Relaxed structures from a DFT study of these cases:
- MoCl5 adsorbed on a full inhibitor layer of trimethoxy(propyl)silane (bound by Si(nPr)(OMe)3 + H* → SiC5H13O2* + CH4O; 2.3 per nm²) on hydroxylated monoclinic ZrO2(-111), with 4.5 bridging OH per nm²
- the reaction MoCl5 → MoCl4* + Cl* at a full inhibitor layer of trimethoxy(propyl)silane (bound by Si(nPr)(OMe)3 + H* → SiC5H13O2* + CH4O; 2.3 per nm²) on hydroxylated monoclinic ZrO2(-111), with 4.5 bridging OH per nm²
- the reaction O-H* + MoCl5 → O-MoCl4* + HCl at a full inhibitor layer of trimethoxy(propyl)silane (bound by Si(nPr)(OMe)3 + H* → SiC5H13O2* + CH4O; 2.3 per nm²) on hydroxylated monoclinic ZrO2(-111), with 4.5 bridging OH per nm²
- MoCl5 adsorbed on a full inhibitor layer of trimethoxy(propyl)silane (bound by Si(nPr)(OMe)3 + H* → SiC5H13O2* + CH4O; 2.3 per nm²), less one molecule per cell, on hydroxylated monoclinic ZrO2(-111), with 4.5 bridging OH per nm²
- the reaction O-H* + MoCl5 → O-MoCl4* + HCl at a full inhibitor layer of trimethoxy(propyl)silane (bound by Si(nPr)(OMe)3 + H* → SiC5H13O2* + CH4O; 2.3 per nm²), less one molecule per cell, on hydroxylated monoclinic ZrO2(-111), with 4.5 bridging OH per nm²
- the reaction MoCl5 → MoCl4* + Cl* at a full inhibitor layer of trimethoxy(propyl)silane (bound by Si(nPr)(OMe)3 + H* → SiC5H13O2* + CH4O; 2.3 per nm²), less one molecule per cell, on hydroxylated monoclinic ZrO2(-111), with 4.5 bridging OH per nm²
- the reaction O-[C5H13O2Si]* + MoCl5 → O-MoCl4* + [C5H13O2Si]Cl* at a full inhibitor layer of trimethoxy(propyl)silane (bound by Si(nPr)(OMe)3 + H* → SiC5H13O2* + CH4O; 2.3 per nm²), less one molecule per cell, on hydroxylated monoclinic ZrO2(-111), with 4.5 bridging OH per nm²

They can include metastable forms and reference structures, such as a clean host or a free molecule. Learned potentials proposed many of the starting structures, and made any amorphous part.

A slab (C15Cl5H48MoO84Si3Zr36, net moment 1 μB), relaxed in r2SCAN+rVV10 with the first 45 atoms held:
192
Lattice="11.9703 0 0 -4.9808 11.1149 0 0 0 30" pbc="T T F"
H 0.136 2.003 6.001
H 6.455 5.707 6.001
H 0.808 9.414 6
H 7.439 2.711 6.131
H 1.79 6.416 6.131
H -3.862 10.115 6.135
O -0.314 2.757 6.399
O 6.005 6.461 6.4
O 0.357 10.167 6.4
O 7.946 3.331 6.665
O 2.297 7.037 6.664
O -3.355 10.739 6.665
O 10.665 0.424 7.316
O 5.014 4.129 7.315
O -0.636 7.834 7.316
O 4.149 0.677 7.63
O 8.146 0.699 7.563
Zr 9.684 2.355 7.648
O -1.501 4.382 7.631
O 2.496 4.404 7.561
Zr 4.033 6.059 7.648
O -3.155 8.109 7.562
O 4.819 8.087 7.63
Zr -1.617 9.764 7.648
Zr 3.741 2.632 8.046
Zr -1.91 6.337 8.046
Zr 4.411 10.042 8.046
Zr 6.226 0.108 8.101
Zr 0.575 3.813 8.1
Zr 6.894 7.518 8.101
O 1.751 2.014 8.175
O 8.07 5.719 8.178
O 2.42 9.424 8.178
Zr 0.501 0.4 8.405
Zr 6.821 4.106 8.405
Zr 1.17 7.811 8.405
O 5.89 2.14 8.743
O 0.24 5.845 8.743
O 6.559 9.55 8.743
O -0.659 2.231 9.026
O 5.661 5.936 9.027
O 0.01 9.641 9.027
O 8.57 3.07 9.241
O 2.919 6.775 9.241
O -2.731 10.48 9.241
O 3.79 2.987 9.989
O -1.862 6.692 9.992
O 4.461 10.405 9.99
O 6.67 0.183 10.315
O 1.023 3.881 10.318
O 7.349 7.586 10.316
O 0.246 0.311 10.539
O 6.571 4.021 10.542
O 0.919 7.727 10.538
Zr 5.545 2.033 10.862
Zr -0.106 5.741 10.861
Zr 6.219 9.443 10.866
O 4.249 0.468 11.113
O -1.396 4.169 11.106
O 4.92 7.88 11.074
Zr -0.266 2.319 11.156
Zr 6.057 6.032 11.151
Zr 0.403 9.736 11.151
Zr 8.62 3.536 11.269
Zr 2.972 7.256 11.261
Zr -2.688 10.94 11.272
O 9.731 1.733 11.386
O 4.085 5.446 11.389
O -1.571 9.142 11.38
Zr 8.447 0.148 11.586
Zr 2.794 3.857 11.576
Zr -2.855 7.562 11.592
O 1.791 1.843 11.901
O 8.131 5.553 11.907
O 2.461 9.283 11.891
O 7.289 1.977 12.085
O 1.647 5.689 12.078
O -4.011 9.387 12.091
O 4.576 2.995 12.448
O -1.052 6.698 12.449
O 5.253 10.387 12.458
O -0.283 2.645 13.196
O 6.119 6.456 13.165
O 0.392 10.059 13.189
O 3.246 7.348 13.446
O 8.906 3.591 13.487
O -2.4 10.996 13.498
O 8.134 0.044 13.692
O 2.424 3.726 13.659
O -3.151 7.465 13.696
Zr 2.156 9.157 14.047
Zr 1.484 1.736 14.052
Zr 7.82 5.456 14.052
Zr 7.637 2.033 14.314
Zr 2.044 5.728 14.269
Zr 4.511 3.314 14.45
Zr -3.656 9.427 14.355
O 5.672 1.495 14.48
O 6.576 3.881 14.547
O 0.046 5.175 14.51
Zr -1.088 6.971 14.473
O 0.953 7.554 14.545
O 6.349 8.879 14.531
Zr 5.202 10.654 14.482
O 0.247 0.149 14.554
Zr -1.27 3.612 14.728
O 4.134 5.359 14.694
Zr 5.031 7.27 14.714
Zr -0.603 11.045 14.713
O 9.724 1.652 15.028
O -1.543 9.061 15.034
O 3.27 1.756 15.109
O -2.364 5.433 15.103
O 3.943 9.099 15.129
O 0.513 2.748 15.705
O 6.835 6.461 15.71
O 1.199 10.187 15.683
H 1.071 3.457 16.078
H 7.38 7.175 16.098
H 1.749 10.907 16.054
O 7.688 1.417 16.318
O 2.117 5.077 16.285
O -3.548 8.837 16.363
O -1.035 7.498 16.715
O -1.369 10.628 16.742
O 10.193 0.09 16.752
Si 9.241 1.542 16.832
O 9.869 3.184 16.78
O 4.501 3.949 16.83
O 4.207 6.74 16.849
Si -1.975 8.968 16.84
Si 3.46 5.233 17.141
H 6.152 2.822 17.344
H 6.413 4.579 17.344
H 0.39 6.131 17.263
H 6.86 10.097 17.282
H 0.094 0.736 17.387
H -1.999 5.127 17.41
H 4.767 1.042 17.483
C 5.709 3.785 17.601
H 5.147 8.399 17.634
C 6.379 11.032 17.565
C 3.852 0.505 17.741
C -0.073 7.032 17.663
H 3.373 8.455 17.68
H 3.022 1.212 17.757
C 9.965 4.13 17.85
H 0.706 7.79 17.801
C 4.244 7.812 17.816
H 1.795 10.884 18.141
H -1.088 3.961 18.42
H 9.108 4.045 18.515
H 1.621 3.552 18.584
H -0.542 6.81 18.623
H 6.106 11.002 18.622
H 3.987 0.045 18.717
C 9.002 1.488 18.74
H 5.475 3.811 18.67
C -2.099 8.917 18.737
H 4.279 7.412 18.829
C 3.031 5.155 18.948
H -3.244 10.768 18.928
H 8.259 2.259 18.977
H -2.285 7.875 19.018
H 4.111 10.44 18.956
H 9.928 1.813 19.231
H 3.161 3.016 19.215
H 2.309 5.956 19.154
H -1.127 9.152 19.194
H -4.157 9.31 19.184
C 2.059 11.013 19.19
C 2.403 3.801 19.311
C 8.528 0.17 19.366
Cl 7.21 6.532 19.377
C -3.188 9.774 19.384
H 6.446 0.732 19.578
H 3.886 5.35 19.604
H 1.756 10.111 19.728
H 8.754 0.184 20.44
C 1.818 3.777 20.717
H 1.037 4.535 20.826
H 1.377 2.805 20.95
C -2.996 9.928 20.888
Cl -2.135 5.579 20.97
H -2.068 10.464 21.108
Cl 7.44 3.436 21.414
Mo 7.556 5.658 21.407
H -2.92 8.95 21.371
H -3.818 10.477 21.356
H 2.589 3.984 21.463
Cl 5.293 5.826 21.865
Cl 7.987 6.869 23.236

A slab (C15Cl5H48MoO84Si3Zr36, net moment 1 μB), relaxed in r2SCAN+rVV10 with the first 45 atoms held:
192
Lattice="11.9703 0 0 -4.9808 11.1149 0 0 0 30" pbc="T T F"
H 0.136 2.003 6.001
H 6.455 5.707 6.001
H 0.808 9.414 6
H 7.439 2.711 6.131
H 1.79 6.416 6.131
H -3.862 10.115 6.135
O -0.314 2.757 6.399
O 6.005 6.461 6.4
O 0.357 10.167 6.4
O 7.946 3.331 6.665
O 2.297 7.037 6.664
O -3.355 10.739 6.665
O 10.665 0.424 7.316
O 5.014 4.129 7.315
O -0.636 7.834 7.316
O 4.149 0.677 7.63
O 8.146 0.699 7.563
Zr 9.684 2.355 7.648
O -1.501 4.382 7.631
O 2.496 4.404 7.561
Zr 4.033 6.059 7.648
O -3.155 8.109 7.562
O 4.819 8.087 7.63
Zr -1.617 9.764 7.648
Zr 3.741 2.632 8.046
Zr -1.91 6.337 8.046
Zr 4.411 10.042 8.046
Zr 6.226 0.108 8.101
Zr 0.575 3.813 8.1
Zr 6.894 7.518 8.101
O 1.751 2.014 8.175
O 8.07 5.719 8.178
O 2.42 9.424 8.178
Zr 0.501 0.4 8.405
Zr 6.821 4.106 8.405
Zr 1.17 7.811 8.405
O 5.89 2.14 8.743
O 0.24 5.845 8.743
O 6.559 9.55 8.743
O -0.659 2.231 9.026
O 5.661 5.936 9.027
O 0.01 9.641 9.027
O 8.57 3.07 9.241
O 2.919 6.775 9.241
O -2.731 10.48 9.241
O 3.788 2.987 9.989
O -1.861 6.692 9.989
O 4.458 10.398 9.99
O 6.672 0.174 10.318
O 1.022 3.879 10.317
O 7.341 7.585 10.317
O 0.251 0.318 10.539
O 6.57 4.021 10.539
O 0.92 7.727 10.54
Zr 5.546 2.035 10.862
Zr -0.103 5.739 10.861
Zr 6.214 9.445 10.862
O 4.252 0.467 11.104
O -1.397 4.171 11.106
O 4.921 7.877 11.105
Zr -0.265 2.323 11.156
Zr 6.054 6.027 11.155
Zr 0.404 9.733 11.156
Zr 8.619 3.538 11.268
Zr 2.968 7.244 11.269
Zr -2.682 10.951 11.267
O 9.731 1.736 11.381
O 4.08 5.441 11.382
O -1.57 9.147 11.383
Zr 8.446 0.152 11.582
Zr 2.796 3.856 11.582
Zr -2.855 7.562 11.579
O 1.797 1.856 11.908
O 8.117 5.558 11.906
O 2.466 9.265 11.909
O 7.292 1.98 12.076
O 1.641 5.683 12.077
O -4.009 9.392 12.075
O 4.588 2.995 12.448
O -1.061 6.701 12.444
O 5.258 10.407 12.448
O -0.271 2.658 13.195
O 6.048 6.364 13.191
O 0.399 10.073 13.195
O 8.91 3.591 13.485
O 3.257 7.298 13.484
O -2.391 11.008 13.484
O 8.133 0.05 13.68
O 2.481 3.752 13.68
O -3.172 7.457 13.673
Zr 1.489 1.745 14.059
Zr 7.807 5.449 14.054
Zr 2.157 9.154 14.056
Zr 7.646 2.029 14.31
Zr 1.995 5.733 14.312
Zr -3.655 9.44 14.302
O 0.256 0.159 14.539
O 5.671 1.48 14.481
Zr 4.534 3.27 14.469
O 6.576 3.864 14.532
O 0.021 5.186 14.482
Zr -1.119 6.977 14.463
O 0.925 7.571 14.536
O 6.339 8.89 14.477
Zr 5.203 10.681 14.47
Zr -1.272 3.614 14.729
Zr 5.046 7.317 14.727
Zr -0.605 11.021 14.733
O 9.737 1.653 15.017
O 4.083 5.359 15.007
O -1.57 9.065 15
O 3.277 1.727 15.123
O -2.375 5.436 15.11
O 3.945 9.138 15.114
O 0.53 2.77 15.691
O 6.849 6.478 15.69
O 1.2 10.182 15.693
H 1.077 3.47 16.102
H 7.401 7.192 16.071
H 1.749 10.887 16.092
O 7.708 1.427 16.296
O 2.064 5.12 16.296
O -3.594 8.814 16.281
O 10.213 0.107 16.75
O 4.6 3.825 16.736
O -1.069 7.515 16.737
Si 9.254 1.55 16.841
O 9.926 3.17 16.779
Si 3.612 5.25 16.837
O 4.281 6.865 16.786
Si -2.051 8.94 16.835
O -1.368 10.547 16.793
H 6.175 2.641 17.323
H 0.544 6.384 17.339
H 6.746 9.971 17.355
H 4.161 1.268 17.499
H -1.417 4.999 17.454
H 4.458 8.777 17.484
C 0.033 7.301 17.63
H 0.74 8.134 17.558
H 0.011 0.567 17.735
C 5.624 3.509 17.686
C 6.254 10.882 17.694
H 6.32 4.35 17.773
C 3.897 0.291 17.902
C 10.086 4.101 17.854
C 4.575 7.761 17.865
H 5.602 7.601 18.203
H 9.114 4.378 18.265
H 8.05 7.342 18.332
H 7.198 0.231 18.506
H 3.018 0.402 18.537
H -0.252 11.006 18.486
H 2.973 3.004 18.628
H -1.256 3.672 18.636
C 8.909 1.52 18.712
H 5.189 3.292 18.664
H 1.507 3.941 18.689
C 3.278 5.156 18.706
H -0.327 7.215 18.657
H 3.888 7.607 18.694
C -2.429 8.861 18.697
H 5.824 10.727 18.686
H 8.327 2.425 18.935
H -3.1 9.703 18.914
H 2.65 6.014 18.978
H -2.456 6.727 19.047
H 3.655 10.501 19.021
C 2.52 3.884 19.1
C -3.156 7.568 19.084
C 8.073 0.317 19.158
H 9.808 1.596 19.335
H 4.187 5.253 19.313
H -1.559 9.009 19.348
C 8.157 7.63 20.458
H 7.396 8.415 20.485
C 7.617 0.423 20.609
C 2.46 3.669 20.608
H 7.674 6.685 20.723
Cl 1.759 7.922 20.71
H 7.028 1.332 20.762
H 1.856 2.797 20.875
H 2.02 10.684 20.901
H 3.462 3.522 21.022
H 2.032 4.542 21.106
Cl -0.647 5.796 21.114
H -3.087 7.86 21.242
H 8.471 0.467 21.29
Cl -0.543 9.63 22.142
Mo 0.134 7.511 22.311
Cl 1.759 7.063 23.778
Cl -1.442 7.13 23.948

A slab (C15Cl5H48MoO84Si3Zr36, net moment 1 μB), relaxed in r2SCAN+rVV10 with the first 45 atoms held:
192
Lattice="11.9703 0 0 -4.9808 11.1149 0 0 0 30" pbc="T T F"
H 0.136 2.003 6.001
H 6.455 5.707 6.001
H 0.808 9.414 6
H 7.439 2.711 6.131
H 1.79 6.416 6.131
H -3.862 10.115 6.135
O -0.314 2.757 6.399
O 6.005 6.461 6.4
O 0.357 10.167 6.4
O 7.946 3.331 6.665
O 2.297 7.037 6.664
O -3.355 10.739 6.665
O 10.665 0.424 7.316
O 5.014 4.129 7.315
O -0.636 7.834 7.316
O 4.149 0.677 7.63
O 8.146 0.699 7.563
Zr 9.684 2.355 7.648
O -1.501 4.382 7.631
O 2.496 4.404 7.561
Zr 4.033 6.059 7.648
O -3.155 8.109 7.562
O 4.819 8.087 7.63
Zr -1.617 9.764 7.648
Zr 3.741 2.632 8.046
Zr -1.91 6.337 8.046
Zr 4.411 10.042 8.046
Zr 6.226 0.108 8.101
Zr 0.575 3.813 8.1
Zr 6.894 7.518 8.101
O 1.751 2.014 8.175
O 8.07 5.719 8.178
O 2.42 9.424 8.178
Zr 0.501 0.4 8.405
Zr 6.821 4.106 8.405
Zr 1.17 7.811 8.405
O 5.89 2.14 8.743
O 0.24 5.845 8.743
O 6.559 9.55 8.743
O -0.659 2.231 9.026
O 5.661 5.936 9.027
O 0.01 9.641 9.027
O 8.57 3.07 9.241
O 2.919 6.775 9.241
O -2.731 10.48 9.241
O 3.789 2.988 9.989
O -1.862 6.693 9.987
O 4.458 10.398 9.991
O 6.673 0.174 10.318
O 1.022 3.879 10.316
O 7.34 7.586 10.317
O 0.25 0.317 10.539
O 6.57 4.021 10.54
O 0.921 7.728 10.54
Zr 5.548 2.034 10.863
Zr -0.104 5.739 10.86
Zr 6.213 9.446 10.864
O 4.253 0.467 11.103
O -1.397 4.171 11.107
O 4.921 7.877 11.104
Zr -0.264 2.322 11.154
Zr 6.054 6.027 11.156
Zr 0.404 9.734 11.156
Zr 8.618 3.537 11.268
Zr 2.968 7.244 11.268
Zr -2.682 10.951 11.268
O 9.731 1.735 11.38
O 4.08 5.441 11.383
O -1.57 9.148 11.383
Zr 8.447 0.152 11.585
Zr 2.797 3.855 11.581
Zr -2.857 7.564 11.577
O 1.799 1.855 11.906
O 8.116 5.559 11.906
O 2.467 9.266 11.91
O 7.292 1.977 12.078
O 1.641 5.684 12.075
O -4.01 9.393 12.077
O 4.589 2.993 12.447
O -1.064 6.702 12.438
O 5.257 10.404 12.453
O -0.269 2.652 13.191
O 6.047 6.37 13.193
O 0.401 10.076 13.195
O 8.91 3.588 13.483
O 3.258 7.3 13.485
O -2.392 11.008 13.485
O 8.133 0.049 13.686
O 2.482 3.752 13.677
O -3.173 7.46 13.671
Zr 1.489 1.744 14.058
Zr 7.805 5.45 14.052
Zr 2.159 9.154 14.056
Zr 7.648 2.028 14.317
Zr 1.995 5.734 14.307
Zr -3.656 9.439 14.308
O 0.257 0.157 14.544
O 5.674 1.481 14.489
Zr 4.535 3.271 14.468
O 6.577 3.865 14.526
O 0.02 5.189 14.473
Zr -1.123 6.978 14.455
O 0.923 7.573 14.533
O 6.34 8.889 14.488
Zr 5.203 10.679 14.478
Zr -1.27 3.616 14.718
Zr 5.045 7.315 14.735
Zr -0.605 11.023 14.732
O 9.741 1.652 15.019
O 4.079 5.361 15.008
O -1.57 9.067 14.997
O 3.279 1.729 15.122
O -2.376 5.438 15.099
O 3.944 9.133 15.122
O 0.534 2.773 15.683
O 6.849 6.475 15.693
O 1.201 10.181 15.695
H 1.079 3.474 16.095
H 7.402 7.186 16.078
H 1.748 10.883 16.102
O 7.715 1.447 16.311
O 2.059 5.119 16.29
O -3.59 8.808 16.292
O 4.612 3.833 16.725
O -1.078 7.5 16.726
O 10.204 0.113 16.758
Si 9.266 1.568 16.844
O 9.946 3.188 16.759
Si 3.605 5.242 16.841
O 4.28 6.852 16.804
Si -2.047 8.937 16.837
O -1.368 10.546 16.79
H 6.182 2.644 17.315
H 0.553 6.383 17.311
H -1.257 4.971 17.419
H 0.797 8.141 17.351
H 6.716 9.952 17.362
H 4.171 1.263 17.492
C 0.082 7.337 17.549
H 4.328 8.75 17.566
C 5.589 3.47 17.707
C 6.222 10.857 17.714
H -0.017 0.535 17.793
C 10.106 4.152 17.803
C 3.91 0.287 17.897
H 6.254 4.319 17.897
C 4.571 7.737 17.891
H 9.135 4.557 18.095
H 5.636 7.669 18.136
H 2.798 2.992 18.311
H 8.12 7.295 18.446
H 3.039 0.397 18.543
H -0.232 11 18.47
H 5.107 3.171 18.641
H -0.206 7.354 18.603
H 7.183 0.392 18.665
C 8.962 1.603 18.72
H -1.369 3.702 18.664
H 1.418 3.952 18.743
C 3.247 5.09 18.703
C -2.382 8.858 18.708
H 5.771 10.678 18.693
H 3.978 7.484 18.767
H 8.433 2.544 18.921
H -3.088 9.67 18.931
C 2.473 3.79 18.989
H 2.634 5.94 19.025
H -2.305 6.722 19.018
C -3.029 7.536 19.131
H 3.62 10.621 19.169
C 8.093 0.472 19.27
H 9.887 1.667 19.308
H 4.151 5.131 19.323
H -1.505 9.053 19.338
Cl 1.581 8.543 20.213
C 2.602 3.293 20.425
H 2.022 2.381 20.592
C 8.418 7.553 20.563
C 7.722 0.705 20.731
H 3.645 3.073 20.67
H 7.647 8.319 20.685
H 7.193 1.656 20.845
Cl -0.099 5.867 20.888
H 7.984 6.592 20.851
H 2.257 4.039 21.145
H 2.096 11.031 21.125
H -2.751 7.785 21.27
H 8.615 0.753 21.359
Mo 1.309 7.153 22.039
Cl 3.526 6.838 22.053
Cl 0.564 8.89 23.225
Cl 1.133 5.79 23.888

A slab (C15H48O84Si3Zr36), relaxed in r2SCAN+rVV10 with the first 45 atoms held:
186
Lattice="11.9703 0 0 -4.9808 11.1149 0 0 0 30" pbc="T T F"
H 0.136 2.003 6.001
H 6.455 5.707 6.001
H 0.808 9.414 6
H 7.439 2.711 6.131
H 1.79 6.416 6.131
H -3.862 10.115 6.135
O -0.314 2.757 6.399
O 6.005 6.461 6.4
O 0.357 10.167 6.4
O 7.946 3.331 6.665
O 2.297 7.037 6.664
O -3.355 10.739 6.665
O 10.665 0.424 7.316
O 5.014 4.129 7.315
O -0.636 7.834 7.316
O 4.149 0.677 7.63
O 8.146 0.699 7.563
Zr 9.684 2.355 7.648
O -1.501 4.382 7.631
O 2.496 4.404 7.561
Zr 4.033 6.059 7.648
O -3.155 8.109 7.562
O 4.819 8.087 7.63
Zr -1.617 9.764 7.648
Zr 3.741 2.632 8.046
Zr -1.91 6.337 8.046
Zr 4.411 10.042 8.046
Zr 6.226 0.108 8.101
Zr 0.575 3.813 8.1
Zr 6.894 7.518 8.101
O 1.751 2.014 8.175
O 8.07 5.719 8.178
O 2.42 9.424 8.178
Zr 0.501 0.4 8.405
Zr 6.821 4.106 8.405
Zr 1.17 7.811 8.405
O 5.89 2.14 8.743
O 0.24 5.845 8.743
O 6.559 9.55 8.743
O -0.659 2.231 9.026
O 5.661 5.936 9.027
O 0.01 9.641 9.027
O 8.57 3.07 9.241
O 2.919 6.775 9.241
O -2.731 10.48 9.241
O 3.788 2.986 9.989
O -1.861 6.693 9.989
O 4.458 10.397 9.99
O 6.672 0.174 10.318
O 1.022 3.879 10.317
O 7.342 7.585 10.317
O 0.25 0.317 10.539
O 6.57 4.021 10.539
O 0.92 7.727 10.539
Zr 5.546 2.035 10.862
Zr -0.104 5.739 10.861
Zr 6.215 9.445 10.863
O 4.252 0.467 11.104
O -1.398 4.171 11.106
O 4.922 7.876 11.104
Zr -0.265 2.322 11.156
Zr 6.055 6.027 11.155
Zr 0.404 9.732 11.155
Zr 8.618 3.538 11.267
Zr 2.968 7.244 11.268
Zr -2.682 10.95 11.267
O 9.731 1.736 11.383
O 4.081 5.441 11.383
O -1.571 9.146 11.38
Zr 8.447 0.151 11.582
Zr 2.796 3.856 11.581
Zr -2.855 7.561 11.58
O 1.796 1.855 11.908
O 8.117 5.558 11.906
O 2.467 9.265 11.908
O 7.292 1.98 12.077
O 1.642 5.685 12.074
O -4.009 9.39 12.077
O 4.588 2.996 12.447
O -1.062 6.701 12.446
O 5.259 10.407 12.448
O -0.274 2.655 13.196
O 6.048 6.363 13.193
O 0.402 10.075 13.192
O 8.91 3.592 13.486
O 3.259 7.299 13.484
O -2.393 11.005 13.483
O 8.132 0.048 13.68
O 2.48 3.752 13.678
O -3.171 7.456 13.674
Zr 1.486 1.744 14.057
Zr 7.807 5.449 14.055
Zr 2.158 9.155 14.055
Zr 7.646 2.029 14.309
Zr 1.995 5.734 14.307
Zr -3.654 9.436 14.307
O 0.257 0.157 14.542
O 5.669 1.48 14.477
Zr 4.533 3.272 14.468
O 6.576 3.864 14.532
O 0.019 5.186 14.477
Zr -1.118 6.977 14.465
O 0.925 7.571 14.534
O 6.341 8.889 14.484
Zr 5.204 10.679 14.471
Zr -1.274 3.614 14.732
Zr 5.046 7.314 14.729
Zr -0.606 11.021 14.728
O 9.737 1.652 15.016
O 4.082 5.358 15.008
O -1.567 9.063 15.003
O 3.275 1.729 15.116
O -2.375 5.436 15.113
O 3.946 9.136 15.117
O 0.527 2.77 15.692
O 6.85 6.475 15.692
O 1.197 10.182 15.691
H 1.074 3.471 16.099
H 7.404 7.188 16.074
H 1.744 10.89 16.087
O 7.704 1.421 16.293
O 2.059 5.129 16.288
O -3.587 8.8 16.286
O 10.221 0.106 16.747
O 4.584 3.824 16.738
O -1.056 7.52 16.745
Si 9.25 1.544 16.841
O 9.912 3.165 16.785
Si 3.603 5.251 16.843
O 4.288 6.857 16.794
Si -2.046 8.94 16.84
O -1.383 10.557 16.783
H 6.134 2.613 17.338
H 6.785 10.001 17.339
H 0.54 6.374 17.359
H 4.005 1.324 17.459
H -1.501 5.012 17.473
H 0.785 8.125 17.494
H 4.517 8.76 17.498
C 0.059 7.315 17.625
H 0.026 0.607 17.699
C 5.585 3.481 17.704
C 6.283 10.908 17.677
H 6.288 4.313 17.819
C 3.832 0.333 17.877
C 10.011 4.104 17.862
C 4.608 7.74 17.874
H 9.018 4.359 18.235
H 5.632 7.554 18.209
H 4.707 0.008 18.446
H 7.241 0.121 18.449
H 8.124 7.29 18.411
H 2.961 0.376 18.53
H 1.469 3.943 18.507
C 8.891 1.478 18.709
H 2.927 3.006 18.678
H 5.127 3.254 18.669
H -1.351 3.695 18.67
C 3.23 5.157 18.706
H -0.278 7.282 18.661
H 3.919 7.6 18.704
C -2.405 8.87 18.707
H 5.873 10.754 18.678
H -3.118 9.68 18.915
H 3.739 10.443 18.923
H 8.268 2.349 18.951
H 2.622 6.029 18.978
C 8.111 0.22 19.106
C 2.42 3.903 19.05
H -2.327 6.737 19.063
C -3.058 7.549 19.126
H 9.78 1.575 19.345
H 4.121 5.211 19.345
H -1.54 9.073 19.35
C 2.148 3.748 20.543
C 8.325 7.59 20.533
C 7.65 0.22 20.558
H 7.545 8.352 20.603
H 6.987 1.068 20.753
H 1.558 2.854 20.759
H 7.882 6.631 20.815
H 2.128 10.421 20.813
H 1.602 4.612 20.931
H 3.084 3.675 21.104
H 8.5 0.307 21.242
H -2.879 7.836 21.271
